Relaxed surfaces of LiSnSi7Y7 (Pmmn)

Miller indices refer to the conventional cell with roughly a = 4.3 Å, b = 3.9 Å, c = 42.2 Å. A slab's termination, or an adsorbate's site, needn't be the most stable one. Unless it was free, the lattice is the bulk crystal's, which may come from another functional.

A (001) slab (2 Li, 14 Si, 2 Sn and 14 Y atoms), relaxed in r2SCAN:
32
Lattice="3.8645 0 0 0 4.2836 0 0 0 55.2364" pbc="T T F"
Li 2.898 3.213 7.84
Sn 0.966 1.071 8.091
Si 2.898 1.071 9.977
Y 0.966 3.213 10.598
Y 2.898 1.071 12.932
Si 0.966 3.213 13.616
Si 2.898 3.213 15.214
Y 0.966 1.071 15.894
Y 2.898 3.213 18.217
Si 0.966 1.071 18.897
Si 2.898 1.071 20.496
Y 0.966 3.213 21.181
Y 2.898 1.071 23.495
Si 0.966 3.213 24.179
Si 2.898 3.213 25.777
Y 0.966 1.071 26.461
Y 2.898 3.213 28.775
Si 0.966 1.071 29.46
Si 2.898 1.071 31.057
Y 0.966 3.213 31.741
Y 2.898 1.071 34.056
Si 0.966 3.213 34.741
Si 2.898 3.213 36.339
Y 0.966 1.071 37.02
Y 2.898 3.213 39.342
Si 0.966 1.071 40.022
Si 2.898 1.071 41.62
Y 0.966 3.213 42.304
Y 2.898 1.071 44.639
Si 0.966 3.213 45.26
Sn 2.898 3.213 47.146
Li 0.966 1.071 47.396

A (112) slab (8 Li, 56 Si, 8 Sn and 56 Y atoms), relaxed in r2SCAN with the first 48 atoms held:
128
Lattice="5.7692 0 0 -0.5919 42.752 0 0 0 26.4635" pbc="T T F"
Si 5.325 9.276 11.214
Si 2.145 30.593 11.206
Y 2.441 9.951 11.306
Y 5.029 31.27 11.298
Y 5.325 12.253 11.618
Y 2.145 33.571 11.61
Si 2.441 12.929 11.709
Si 5.029 34.247 11.701
Si 1.146 3.92 11.936
Si 3.735 25.17 11.919
Y 4.031 4.502 12.015
Y 0.85 25.845 12.011
Y 1.146 6.821 12.33
Y 3.735 28.142 12.322
Si 4.031 7.504 12.422
Si 0.85 28.818 12.414
Si 5.325 19.743 12.632
Y 2.441 20.422 12.724
Sn 2.145 41.259 12.651
Li 5.029 41.741 12.716
Li 2.737 1.396 13.042
Y 5.325 22.715 13.035
Sn 5.621 1.878 13.108
Si 2.441 23.394 13.127
Si 1.146 14.319 13.345
Si 3.735 35.633 13.337
Y 4.031 14.995 13.437
Y 0.85 36.316 13.429
Y 1.146 17.292 13.748
Y 3.735 38.635 13.743
Si 4.031 17.968 13.839
Si 0.85 39.218 13.822
Si 5.325 30.208 14.05
Si 2.737 8.89 14.058
Y 5.621 9.566 14.149
Y 2.441 30.884 14.141
Y 2.737 11.868 14.461
Y -0.444 33.186 14.453
Si 2.441 33.862 14.545
Si -0.148 12.544 14.553
Si 4.327 3.534 14.78
Si 1.146 24.785 14.763
Y 1.442 4.117 14.859
Y 4.031 25.46 14.854
Y 4.327 6.436 15.173
Y 1.146 27.757 15.165
Si 1.442 7.119 15.265
Si 4.031 28.433 15.257
Si 0.664 15.05 7.72
Si 3.259 36.266 7.706
Y 0.332 36.951 7.775
Y 3.516 15.756 7.857
Si 0.307 39.744 8.039
Y 3.171 39.262 8.051
Y 0.625 18.003 8.161
Si 3.543 18.728 8.219
Si 2.227 9.631 8.38
Si 4.832 30.887 8.381
Y 5.09 10.335 8.527
Y 1.917 31.593 8.515
Y 2.133 12.607 8.829
Si 5.022 13.361 8.794
Y 4.722 33.877 8.836
Si 1.843 34.629 8.805
Si 3.707 4.465 9.068
Si 0.648 25.488 9.098
Y 0.818 4.928 9.18
Y 3.501 26.199 9.224
Sn 4.779 41.583 9.445
Y 3.728 7.247 9.505
Si 0.836 7.972 9.495
Y 0.544 28.48 9.534
Si 3.428 29.226 9.485
Si 2.123 20.076 9.694
Li 1.847 42.166 9.836
Y 4.995 20.786 9.921
Sn 2.397 2.371 10.024
Li 5.241 1.725 10.169
Y 2.114 23.088 10.234
Si 5.006 23.823 10.191
Si 3.731 14.681 10.538
Si 0.563 35.984 10.52
Y 0.831 15.391 10.628
Y 3.427 36.695 10.614
Y 3.714 17.646 10.935
Y 0.574 39.042 10.89
Si 0.841 18.358 11.034
Si 3.479 39.685 10.953
Si 2.747 19.358 15.438
Y -0.128 20.071 15.538
Li 2.629 41.428 15.479
Sn -0.312 40.892 15.675
Li 0.11 1.014 15.823
Y 2.756 22.328 15.846
Si -0.145 23.04 15.935
Sn 2.891 1.536 16.095
Y 1.473 14.625 16.238
Y 4.04 35.934 16.231
Si 4.35 13.888 16.282
Si 1.163 35.205 16.277
Y 4.361 16.93 16.553
Y 1.133 38.255 16.564
Si 1.464 17.642 16.779
Si 3.997 38.869 16.777
Y 3.045 9.227 16.936
Y -0.143 30.54 16.933
Si 0.144 8.471 16.977
Si 2.744 29.796 16.983
Y 0.079 11.512 17.246
Y 2.672 32.829 17.234
Si 2.935 12.222 17.375
Si -0.243 33.544 17.37
Y 1.453 25.128 17.642
Si 1.662 3.379 17.714
Y 4.573 3.688 17.74
Si 4.333 24.368 17.682
Y 4.254 27.417 17.948
Y 1.654 6.166 18.008
Si 4.502 6.797 18.075
Si 1.34 28.125 18.08
Sn 2.25 40.607 18.248
Si 0.044 18.994 18.253
Y 2.961 19.719 18.311
Sn 4.32 0.333 18.415
Y 0.071 21.969 18.614
Li -0.554 40.477 18.602
Li 1.411 1.026 18.827
Si 2.921 22.676 18.752

A (113) slab (8 Li, 56 Si, 8 Sn and 56 Y atoms), relaxed in r2SCAN with the first 50 atoms held:
128
Lattice="5.7692 0 0 1.9968 43.2308 0 0 0 26.9133" pbc="T T F"
Y 2.847 38.009 11.27
Li 2.145 2.618 11.399
Sn 5.029 3.095 11.496
Si 1.553 31.873 11.488
Y 4.437 32.542 11.624
Y 5.732 40.302 11.736
Si 3.143 26.415 11.843
Si 2.847 40.878 11.853
Y 6.028 27.083 11.978
Y 7.322 34.818 12.086
Si 4.733 20.953 12.197
Si 4.437 35.486 12.222
Y 1.849 21.625 12.333
Y 3.143 29.354 12.44
Si 6.324 15.494 12.552
Si 6.028 30.022 12.576
Y 3.439 16.162 12.687
Y 4.733 23.892 12.794
Si 2.145 10.03 12.905
Si 1.849 24.563 12.93
Y 5.029 10.698 13.041
Y 6.324 18.434 13.149
Si 3.735 4.638 13.274
Si 3.439 19.102 13.285
Y 0.85 5.214 13.391
Y 2.145 12.974 13.504
Si 5.029 13.643 13.639
Sn 7.322 42.421 13.631
Li 4.437 42.898 13.728
Y 3.735 7.508 13.857
Si 3.143 36.762 13.945
Si 0.85 8.183 13.994
Y 6.028 37.437 14.082
Li 5.325 2.047 14.211
Sn 2.441 2.524 14.308
Si 4.733 31.302 14.3
Y 1.849 31.971 14.436
Y 3.143 39.731 14.548
Si 6.324 25.843 14.654
Si 6.028 40.307 14.665
Y 3.439 26.511 14.79
Y 4.733 34.247 14.898
Si 2.145 20.382 15.009
Si 1.849 34.915 15.034
Y 5.029 21.053 15.145
Y 6.324 28.782 15.252
Si 3.735 14.922 15.364
Si 3.439 29.451 15.388
Y 0.85 15.591 15.499
Y 2.145 23.32 15.606
Si 3.184 6.024 7.63
Y 6.054 6.435 7.795
Li 2.31 0.797 7.946
Sn 5.211 0.16 8.007
Y 3.222 8.734 8.285
Si 2.7 37.768 8.339
Sn 1.932 3.797 8.351
Si 6.142 9.387 8.458
Y 5.573 38.497 8.52
Li 4.727 3.038 8.584
Si 4.251 32.351 8.69
Y 7.109 33.049 8.861
Y 2.678 40.746 8.911
Si 5.833 26.9 9.046
Si 5.572 41.482 8.95
Y 2.917 27.598 9.221
Y 4.15 35.315 9.33
Si 7.042 36.066 9.331
Si 1.652 21.447 9.4
Y 4.507 22.144 9.576
Y 5.725 29.866 9.678
Si 2.841 30.62 9.679
Si 3.237 16.006 9.757
Y 6.092 16.707 9.93
Si 4.718 10.579 10.028
Y 1.544 24.411 10.032
Si 4.429 25.163 10.033
Y 1.816 11.266 10.292
Si 0.614 5.105 10.398
Y 3.132 18.964 10.387
Si 6.018 19.711 10.385
Y 3.471 5.765 10.547
Sn 4.024 42.993 10.642
Y 4.703 13.541 10.739
Si 1.826 14.274 10.739
Li 4.85 0.261 10.956
Y 0.544 8.054 11.073
Si 3.443 8.756 11.214
Si 5.748 37.315 11.162
Si 5.318 9.461 15.681
Si 5.029 24.013 15.719
Y 2.452 10.164 15.825
Y 3.742 17.848 15.954
Si 1.026 3.966 16.132
Si 6.621 18.552 16.071
Y 3.911 4.646 16.194
Y 5.335 12.398 16.281
Si 2.438 13.106 16.42
Y 1.116 6.966 16.634
Li 1.973 42.43 16.552
Sn 4.776 41.737 16.672
Si 6.341 36.106 16.835
Si 4.017 7.666 16.909
Y 3.449 36.832 16.873
Li 2.389 1.45 17.026
Sn 5.263 2.063 17.175
Si 2.155 30.69 17.197
Y 5.039 31.437 17.199
Y 6.357 39.135 17.345
Si 3.465 39.582 17.49
Si 3.745 25.242 17.55
Y 6.63 25.995 17.551
Y 2.085 33.687 17.649
Si 4.947 34.38 17.839
Si 5.335 19.781 17.902
Y 2.45 20.535 17.904
Y 3.666 28.259 18.008
Si 1.146 14.313 18.244
Si 6.521 28.955 18.185
Y 4.036 15.076 18.262
Y 5.255 22.808 18.347
Si 2.607 8.9 18.469
Si 2.341 23.502 18.533
Y 5.525 9.63 18.566
Y 1.074 17.345 18.695
Si 3.931 18.039 18.883
Y 2.646 11.853 19.022
Si 5.5 12.551 19.203

A (111) slab (8 Li, 56 Si, 8 Sn and 56 Y atoms), relaxed in r2SCAN with the first 48 atoms held:
128
Lattice="5.7692 0 0 2.5886 42.4622 0 0 0 26.6393" pbc="T T F"
Si 5.325 19.587 11.227
Y 2.441 20.271 11.273
Y 5.325 22.579 11.429
Si 2.441 23.263 11.476
Si 1.146 3.752 11.592
Y 4.031 4.339 11.632
Y 1.146 6.674 11.79
Si 4.031 7.362 11.837
Si 5.325 30.124 11.94
Y 2.441 30.804 11.986
Y 5.325 33.121 12.143
Si 2.441 33.802 12.189
Si 1.146 14.223 12.301
Y 4.031 14.904 12.347
Y 1.146 17.216 12.504
Si 4.031 17.896 12.55
Sn 5.325 40.862 12.668
Li 8.21 41.348 12.7
Li 2.737 1.309 12.865
Sn 5.621 1.794 12.897
Si 6.916 24.76 13.015
Y 4.031 25.44 13.061
Y 6.916 27.752 13.218
Si 4.031 28.433 13.264
Si 2.737 8.854 13.376
Y 5.621 9.535 13.422
Y 2.737 11.852 13.579
Si 5.621 12.532 13.625
Si 6.916 35.294 13.728
Y 4.031 35.982 13.775
Y 6.916 38.317 13.933
Si 4.031 38.904 13.973
Si 2.737 19.393 14.089
Y 5.621 20.077 14.136
Y 2.737 22.385 14.292
Si 5.621 23.069 14.338
Si 4.327 3.558 14.455
Y 1.442 4.145 14.495
Y 4.327 6.48 14.653
Si 1.442 7.168 14.699
Si 2.737 29.93 14.803
Y 5.621 30.611 14.849
Y 2.737 32.928 15.006
Si 5.621 33.608 15.052
Si 4.327 14.029 15.164
Y 1.442 14.71 15.21
Y 4.327 17.022 15.367
Si 1.442 17.702 15.413
Si 2.238 9.264 7.708
Y 5.096 9.973 7.809
Y 2.213 12.224 7.953
Si 5.131 12.942 7.969
Si 6.441 35.558 8.068
Y 3.515 36.247 8.092
Y 6.354 38.569 8.212
Si 3.491 39.05 8.166
Si 2.253 19.756 8.4
Y 5.106 20.48 8.489
Y 2.221 22.743 8.642
Si 3.703 4.127 8.691
Si 5.137 23.471 8.651
Y 0.817 4.591 8.777
Y 3.726 6.929 8.949
Si 0.837 7.661 8.905
Si 2.24 30.249 9.102
Y 5.095 30.963 9.185
Si 5.025 33.999 9.274
Si 3.713 14.376 9.359
Y 2.134 33.256 9.354
Sn 7.963 40.976 9.449
Y 6.586 15.102 9.534
Si 6.605 18.148 9.591
Y 3.707 17.407 9.68
Sn 2.4 2.091 9.778
Li 5.03 41.586 9.797
Li 5.244 1.444 9.976
Si 3.72 24.905 10.048
Y 6.592 25.627 10.233
Si 6.598 28.666 10.309
Y 3.706 27.934 10.4
Si 5.321 9.048 10.554
Y 2.419 9.759 10.603
Y 5.303 12.033 10.754
Si 2.43 12.742 10.8
Si 3.744 35.462 10.895
Y 6.608 36.177 10.942
Y 3.756 38.535 11.058
Si 6.661 39.183 11.079
Li 5.804 41.209 15.483
Li 0.116 1.106 15.662
Sn 2.863 40.693 15.714
Si 4.337 24.561 15.839
Sn 2.896 1.641 15.888
Y 7.231 25.276 15.89
Y 4.345 27.549 16.047
Si 7.214 28.264 16.089
Y 3.064 9.349 16.242
Si 5.924 8.607 16.329
Y 5.938 11.661 16.406
Si 3.045 12.383 16.594
Y 7.217 35.786 16.597
Si 4.341 35.062 16.692
Y 4.307 38.12 16.773
Si 7.169 38.748 16.943
Si 5.931 19.149 17.049
Y 3.058 19.891 16.961
Y 5.948 22.207 17.113
Si 3.051 22.934 17.292
Si 1.662 3.574 17.391
Y 4.574 3.888 17.396
Y 1.659 6.373 17.501
Si 4.508 7.007 17.525
Si 5.92 29.704 17.741
Y 3.039 30.453 17.655
Y 5.849 32.753 17.802
Si 2.935 33.474 17.894
Si 1.626 13.818 17.988
Y 4.543 14.551 17.997
Y 1.66 16.812 18.148
Si 4.513 17.54 18.239
Sn 4.321 0.594 18.288
Sn 5.418 40.583 18.297
Li 1.408 1.296 18.659
Si 1.632 24.38 18.672
Y 4.549 25.108 18.68
Li 2.613 40.456 18.672
Y 7.427 27.371 18.834
Si 4.509 28.088 18.925

A (110) slab (8 Li, 56 Si, 8 Sn and 56 Y atoms), relaxed in r2SCAN with the first 64 atoms held:
128
Lattice="5.7692 0 0 0 42.3651 0 0 0 25.3428" pbc="T T F"
Li 2.737 1.214 10.519
Sn 5.621 1.701 10.519
Si 2.737 8.777 10.519
Y 5.621 9.459 10.519
Y 2.737 11.782 10.519
Si 5.621 12.464 10.519
Si 2.737 19.34 10.519
Y 5.621 20.026 10.519
Y 2.737 22.339 10.519
Si 5.621 23.025 10.519
Si 2.737 29.901 10.519
Y 5.621 30.583 10.519
Y 2.737 32.906 10.519
Si 5.621 33.588 10.519
Sn 2.737 40.664 10.519
Li 5.621 41.151 10.519
Si 4.327 3.567 11.954
Y 1.442 4.155 11.954
Y 4.327 6.495 11.954
Si 1.442 7.184 11.954
Si 4.327 14.061 11.954
Y 1.442 14.744 11.954
Y 4.327 17.061 11.954
Si 1.442 17.743 11.954
Si 4.327 24.622 11.954
Y 1.442 25.304 11.954
Y 4.327 27.622 11.954
Si 1.442 28.304 11.954
Si 4.327 35.181 11.954
Y 1.442 35.87 11.954
Y 4.327 38.21 11.954
Si 1.442 38.798 11.954
Li 0.148 1.214 13.389
Sn 3.033 1.701 13.389
Si 0.148 8.777 13.389
Y 3.033 9.459 13.389
Y 0.148 11.782 13.389
Si 3.033 12.464 13.389
Si 0.148 19.34 13.389
Y 3.033 20.026 13.389
Y 0.148 22.339 13.389
Si 3.033 23.025 13.389
Si 0.148 29.901 13.389
Y 3.033 30.583 13.389
Y 0.148 32.906 13.389
Si 3.033 33.588 13.389
Sn 0.148 40.664 13.389
Li 3.033 41.151 13.389
Si 1.738 3.567 14.823
Y 4.623 4.155 14.823
Y 1.738 6.495 14.823
Si 4.623 7.184 14.823
Si 1.738 14.061 14.823
Y 4.623 14.744 14.823
Y 1.738 17.061 14.823
Si 4.623 17.743 14.823
Si 1.738 24.622 14.823
Y 4.623 25.304 14.823
Y 1.738 27.622 14.823
Si 4.623 28.304 14.823
Si 1.738 35.181 14.823
Y 4.623 35.87 14.823
Y 1.738 38.21 14.823
Si 4.623 38.798 14.823
Li 5.638 1.168 7.629
Sn 2.798 1.809 7.612
Sn 5.683 40.556 7.612
Li 2.753 41.197 7.629
Si 5.449 8.746 7.683
Y 2.532 9.483 7.733
Y 5.409 11.75 7.727
Si 2.554 12.479 7.688
Si 5.436 19.32 7.689
Y 2.519 20.048 7.729
Y 5.403 22.317 7.729
Si 2.551 23.045 7.689
Si 5.438 29.886 7.688
Y 2.524 30.615 7.727
Y 5.416 32.882 7.733
Si 2.565 33.619 7.683
Si 1.265 3.465 9.012
Si 4.042 7.239 8.985
Si 1.134 14.009 8.987
Si 4.018 17.793 8.984
Si 1.133 24.572 8.984
Si 4.018 28.356 8.987
Si 1.157 35.126 8.985
Si 4.15 38.901 9.012
Y 4.146 4.149 9.091
Y 1.176 6.498 9.12
Y 4.007 14.746 9.12
Y 1.122 17.058 9.121
Y 4.006 25.307 9.121
Y 1.122 27.619 9.12
Y 4.06 35.867 9.12
Y 1.261 38.216 9.091
Y 0.476 9.481 16.203
Y 3.356 11.789 16.217
Y 0.469 20.027 16.221
Y 3.354 22.338 16.221
Y 0.471 30.576 16.217
Y 3.361 32.885 16.203
Li 3.359 1.166 16.297
Si 3.348 8.751 16.33
Si 0.464 33.614 16.33
Li 0.475 41.199 16.297
Si 0.459 12.52 16.359
Si 3.342 19.292 16.358
Si 0.458 23.073 16.358
Si 3.344 29.845 16.359
Sn 0.427 1.815 16.533
Sn 3.312 40.551 16.533
Si 1.929 7.283 17.647
Y 1.958 14.773 17.615
Y 4.843 17.039 17.614
Y 1.958 25.326 17.614
Y 4.843 27.592 17.615
Si 4.814 35.082 17.647
Si 4.886 3.781 17.745
Y 2.021 4.261 17.672
Y 4.852 6.584 17.668
Si 4.811 14.043 17.656
Si 1.925 17.768 17.655
Si 4.81 24.597 17.655
Si 1.926 28.322 17.656
Y 1.967 35.781 17.668
Y 4.905 38.104 17.672
Si 2.001 38.584 17.745

A (111) slab (8 Li, 56 Si, 8 Sn and 56 Y atoms), relaxed in r2SCAN with the first 48 atoms held:
128
Lattice="5.7692 0 0 2.5886 42.4622 0 0 0 26.5871" pbc="T T F"
Y 5.325 12.046 11.227
Si 2.441 12.726 11.273
Si 3.735 35.488 11.377
Y 6.62 36.176 11.423
Y 3.735 38.511 11.581
Si 6.62 39.098 11.621
Si 5.325 19.587 11.738
Y 2.441 20.271 11.784
Y 5.325 22.579 11.94
Si 2.441 23.263 11.987
Si 1.146 3.752 12.103
Y 4.031 4.339 12.143
Y 1.146 6.674 12.301
Si 4.031 7.362 12.348
Si 5.325 30.124 12.451
Y 2.441 30.804 12.497
Y 5.325 33.121 12.654
Si 2.441 33.802 12.7
Si 1.146 14.223 12.812
Y 4.031 14.904 12.858
Y 1.146 17.216 13.015
Si 4.031 17.896 13.061
Sn 5.325 40.862 13.179
Li 8.21 41.348 13.211
Li 2.737 1.309 13.376
Sn 5.621 1.794 13.408
Si 6.916 24.76 13.526
Y 4.031 25.44 13.572
Y 6.916 27.752 13.729
Si 4.031 28.433 13.775
Si 2.737 8.854 13.887
Y 5.621 9.535 13.933
Y 2.737 11.852 14.09
Si 5.621 12.532 14.136
Si 6.916 35.294 14.239
Y 4.031 35.982 14.286
Y 6.916 38.317 14.444
Si 4.031 38.904 14.484
Si 2.737 19.393 14.6
Y 5.621 20.077 14.647
Y 2.737 22.385 14.803
Si 5.621 23.069 14.849
Si 4.327 3.558 14.966
Y 1.442 4.145 15.006
Y 4.327 6.48 15.164
Si 1.442 7.168 15.21
Si 2.737 29.93 15.314
Y 5.621 30.611 15.36
Li 2.404 2.297 7.397
Sn 5.278 2.502 7.528
Si 6.433 25.103 7.864
Y 3.515 25.818 7.956
Y 6.395 28.08 8.108
Si 3.542 28.808 8.118
Si 2.259 9.247 8.216
Y 5.113 9.969 8.311
Y 2.223 12.224 8.438
Si 5.139 12.949 8.451
Si 6.434 35.575 8.552
Y 3.512 36.282 8.584
Y 6.345 38.588 8.726
Si 3.486 39.095 8.693
Si 2.24 19.73 8.9
Y 5.095 20.444 8.982
Si 5.022 23.489 9.047
Si 3.798 3.959 9.146
Y 2.133 22.74 9.135
Y 0.909 4.615 9.323
Si 0.849 7.663 9.41
Y 3.746 6.922 9.477
Si 2.123 30.25 9.498
Y 4.996 30.974 9.681
Y 2.114 33.286 9.843
Si 5.011 34.021 9.764
Si 3.719 14.378 9.854
Y 6.592 15.1 10.035
Sn 7.918 40.967 10.014
Si 6.599 18.137 10.1
Y 3.707 17.407 10.195
Sn 2.328 2.008 10.343
Li 4.999 41.502 10.304
Li 5.168 1.426 10.468
Si 3.731 24.928 10.701
Y 6.6 25.641 10.743
Y 3.714 27.912 10.901
Si 6.608 28.629 10.952
Si 5.326 9.058 11.062
Y 2.426 9.76 11.107
Y 2.752 32.896 15.48
Si 5.62 33.598 15.525
Si 4.338 14.027 15.635
Y 1.463 14.744 15.686
Y 4.346 17.015 15.845
Si 1.446 17.728 15.886
Li 5.779 41.23 16.119
Sn 2.85 40.648 16.244
Li 0.179 1.154 16.283
Y 7.24 25.249 16.392
Si 4.347 24.519 16.487
Sn 3.029 1.689 16.573
Y 4.355 27.556 16.552
Y 3.063 9.371 16.744
Si 7.228 28.278 16.733
Si 5.935 8.635 16.823
Y 5.951 11.682 16.906
Si 3.054 12.406 17.089
Y 7.2 35.734 17.11
Si 4.329 34.993 17.177
Y 4.268 38.041 17.264
Si 7.148 38.697 17.441
Si 5.924 19.168 17.54
Y 3.044 19.916 17.452
Y 5.852 22.212 17.605
Si 2.938 22.926 17.687
Si 1.691 3.561 17.894
Y 4.602 4.068 17.861
Y 1.666 6.374 18.003
Si 4.513 7.082 18.035
Si 5.808 29.707 18.136
Y 2.954 30.433 18.149
Y 5.833 32.688 18.276
Si 2.918 33.409 18.371
Si 1.635 13.848 18.469
Y 4.552 14.576 18.48
Y 1.663 16.838 18.631
Si 4.514 17.553 18.723
Sn 5.669 40.154 19.059
Li 2.773 40.359 19.19

A (110) slab (8 Li, 56 Si, 8 Sn and 56 Y atoms), relaxed in r2SCAN with the first 64 atoms held:
128
Lattice="5.7692 0 0 0 42.3651 0 0 0 28.2121" pbc="T T F"
Si 4.327 3.567 11.954
Y 1.442 4.155 11.954
Y 4.327 6.495 11.954
Si 1.442 7.184 11.954
Si 4.327 14.061 11.954
Y 1.442 14.744 11.954
Y 4.327 17.061 11.954
Si 1.442 17.743 11.954
Si 4.327 24.622 11.954
Y 1.442 25.304 11.954
Y 4.327 27.622 11.954
Si 1.442 28.304 11.954
Si 4.327 35.181 11.954
Y 1.442 35.87 11.954
Y 4.327 38.21 11.954
Si 1.442 38.798 11.954
Li 0.148 1.214 13.389
Sn 3.033 1.701 13.389
Si 0.148 8.777 13.389
Y 3.033 9.459 13.389
Y 0.148 11.782 13.389
Si 3.033 12.464 13.389
Si 0.148 19.34 13.389
Y 3.033 20.026 13.389
Y 0.148 22.339 13.389
Si 3.033 23.025 13.389
Si 0.148 29.901 13.389
Y 3.033 30.583 13.389
Y 0.148 32.906 13.389
Si 3.033 33.588 13.389
Sn 0.148 40.664 13.389
Li 3.033 41.151 13.389
Si 1.738 3.567 14.823
Y 4.623 4.155 14.823
Y 1.738 6.495 14.823
Si 4.623 7.184 14.823
Si 1.738 14.061 14.823
Y 4.623 14.744 14.823
Y 1.738 17.061 14.823
Si 4.623 17.743 14.823
Si 1.738 24.622 14.823
Y 4.623 25.304 14.823
Y 1.738 27.622 14.823
Si 4.623 28.304 14.823
Si 1.738 35.181 14.823
Y 4.623 35.87 14.823
Y 1.738 38.21 14.823
Si 4.623 38.798 14.823
Li 3.328 1.214 16.258
Sn 0.444 1.701 16.258
Si 3.328 8.777 16.258
Y 0.444 9.459 16.258
Y 3.328 11.782 16.258
Si 0.444 12.464 16.258
Si 3.328 19.34 16.258
Y 0.444 20.026 16.258
Y 3.328 22.339 16.258
Si 0.444 23.025 16.258
Si 3.328 29.901 16.258
Y 0.444 30.583 16.258
Y 3.328 32.906 16.258
Si 0.444 33.588 16.258
Sn 3.328 40.664 16.258
Li 0.444 41.151 16.258
Li 5.758 1.163 7.517
Li 2.873 41.202 7.517
Sn 2.909 1.831 7.691
Sn 0.025 40.534 7.691
Si 1.278 3.535 8.984
Si 4.162 38.831 8.984
Y 4.148 4.259 9.094
Y 1.276 6.549 9.146
Si 4.175 7.299 9.123
Si 1.29 35.066 9.123
Y 4.161 35.816 9.146
Y 1.264 38.106 9.094
Sn 5.502 1.725 10.342
Sn 2.617 40.641 10.342
Si 2.75 8.775 10.431
Si 5.634 33.59 10.431
Li 2.57 1.181 10.564
Y 5.626 9.509 10.584
Y 2.828 11.82 10.582
Si 5.721 12.545 10.563
Si 2.846 19.302 10.575
Y 5.721 20.045 10.609
Y 2.836 22.32 10.609
Si 5.731 23.063 10.575
Si 2.837 29.82 10.563
Y 5.713 30.545 10.582
Y 2.742 32.856 10.584
Li 5.455 41.184 10.564
Si 4.902 3.591 17.69
Y 2.013 4.131 17.658
Y 4.921 6.48 17.662
Si 4.922 14.039 17.654
Y 2.053 14.756 17.66
Y 4.939 17.036 17.657
Si 2.044 17.753 17.655
Si 4.929 24.612 17.655
Y 2.055 25.329 17.657
Y 4.938 27.609 17.66
Si 2.038 28.327 17.654
Y 2.037 35.885 17.662
Y 4.898 38.234 17.658
Si 2.017 38.774 17.69
Si 2.047 7.223 17.784
Si 4.931 35.142 17.784
Si 0.651 8.718 19.106
Y 3.56 9.442 19.057
Y 0.75 11.746 19.07
Y 3.66 20.019 19.083
Y 0.775 22.346 19.083
Y 3.635 30.619 19.07
Y 0.676 32.923 19.057
Si 3.535 33.647 19.106
Si 3.632 12.492 19.205
Si 0.763 19.282 19.215
Si 3.648 23.084 19.215
Si 0.747 29.873 19.205
Si 2.22 14.027 20.494
Y 5.138 14.746 20.452
Y 2.26 17.017 20.452
Si 5.111 17.744 20.492
Si 2.227 24.621 20.492
Y 5.144 25.348 20.452
Y 2.254 27.619 20.452
Si 5.105 28.338 20.494

A (104) slab (6 Li, 42 Si, 6 Sn and 42 Y atoms), relaxed in r2SCAN with the first 32 atoms held:
96
Lattice="3.8645 0 0 0 45.6989 0 0 0 26.1383" pbc="T T F"
Li 2.898 2.33 11.621
Y 2.898 8.029 11.627
Y 2.898 13.733 11.63
Y 2.898 19.43 11.636
Y 2.898 25.126 11.643
Y 2.898 30.826 11.648
Y 2.898 42.249 11.649
Y 2.898 36.528 11.652
Si 2.898 5.314 12.725
Sn 2.898 45.327 12.714
Si 2.898 10.948 12.757
Si 2.898 16.649 12.761
Si 2.898 22.346 12.767
Si 2.898 28.046 12.772
Si 2.898 33.743 12.779
Si 2.898 39.44 12.784
Sn 0.966 3.584 13.424
Si 0.966 9.471 13.354
Si 0.966 15.168 13.36
Si 0.966 20.865 13.366
Si 0.966 26.565 13.371
Si 0.966 32.262 13.377
Si 0.966 37.963 13.382
Si 0.966 43.597 13.414
Li 0.966 0.882 14.517
Y 0.966 6.662 14.49
Y 0.966 12.383 14.486
Y 0.966 18.085 14.491
Y 0.966 23.785 14.496
Y 0.966 29.481 14.502
Y 0.966 35.178 14.508
Y 0.966 40.882 14.512
Y 2.898 6.555 7.801
Y 2.898 12.16 7.85
Y 2.898 17.839 7.864
Y 2.898 23.531 7.871
Y 2.898 29.218 7.876
Y 2.898 34.888 7.878
Y 2.898 40.485 7.879
Li 2.898 0.577 8.096
Sn 2.898 43.498 8.437
Si 2.898 3.76 8.704
Si 2.898 9.294 8.705
Si 2.898 14.968 8.706
Si 2.898 20.657 8.706
Si 2.898 26.348 8.713
Si 2.898 32.032 8.721
Si 2.898 37.684 8.732
Sn 0.966 2.171 9.357
Si 0.966 7.904 9.418
Si 0.966 13.583 9.419
Si 0.966 19.273 9.421
Si 0.966 24.964 9.429
Si 0.966 30.648 9.435
Si 0.966 36.31 9.446
Si 0.966 41.888 9.445
Li 0.966 44.934 10.376
Y 0.966 5.11 10.531
Y 0.966 10.823 10.525
Y 0.966 16.516 10.527
Y 0.966 22.209 10.533
Y 0.966 27.901 10.54
Y 0.966 33.582 10.551
Y 0.966 39.251 10.568
Y 2.898 9.66 15.57
Y 2.898 15.329 15.587
Y 2.898 21.01 15.598
Y 2.898 26.702 15.605
Y 2.898 32.395 15.611
Y 2.898 38.088 15.613
Y 2.898 43.801 15.608
Li 2.898 3.977 15.763
Si 2.898 7.023 16.694
Si 2.898 12.601 16.692
Si 2.898 18.263 16.703
Si 2.898 23.947 16.709
Si 2.898 29.638 16.718
Si 2.898 35.328 16.72
Si 2.898 41.007 16.72
Sn 2.898 1.041 16.781
Si 0.966 11.227 17.407
Si 0.966 16.88 17.418
Si 0.966 22.563 17.425
Si 0.966 28.254 17.432
Si 0.966 33.943 17.432
Si 0.966 39.617 17.434
Si 0.966 45.151 17.434
Sn 0.966 5.413 17.702
Li 0.966 2.635 18.042
Y 0.966 8.426 18.26
Y 0.966 14.023 18.261
Y 0.966 19.693 18.263
Y 0.966 25.38 18.267
Y 0.966 31.072 18.274
Y 0.966 36.751 18.288
Y 0.966 42.356 18.338
